Relaxed surfaces of LaOPb3 (P4/nmm)

Miller indices refer to the conventional cell with roughly a = 4.0 Å, c = 16.2 Å. A slab's termination, or an adsorbate's site, needn't be the most stable one. Unless it was free, the lattice is the bulk crystal's, which may come from another functional.

A (001) slab (4 La, 4 O and 12 Pb atoms), relaxed in r2SCAN:
20
Lattice="5.918 0 0 0 5.918 0 0 0 28.9282" pbc="T T F"
Pb 1.463 2.96 7.962
Pb 4.423 5.896 7.962
Pb 4.422 2.941 9.507
Pb 1.464 5.915 9.507
Pb 1.463 2.955 11.051
Pb 4.423 5.901 11.051
La 4.423 2.948 13.302
La 1.464 5.908 13.302
O 2.943 1.469 14.467
O 5.902 1.469 14.467
O 2.943 4.428 14.467
O 5.902 4.428 14.467
La 1.463 2.949 15.631
La 4.423 5.907 15.631
Pb 4.416 2.948 17.882
Pb 1.47 5.908 17.882
Pb 1.456 2.949 19.426
Pb 4.43 5.907 19.426
Pb 4.411 2.948 20.972
Pb 1.475 5.908 20.972
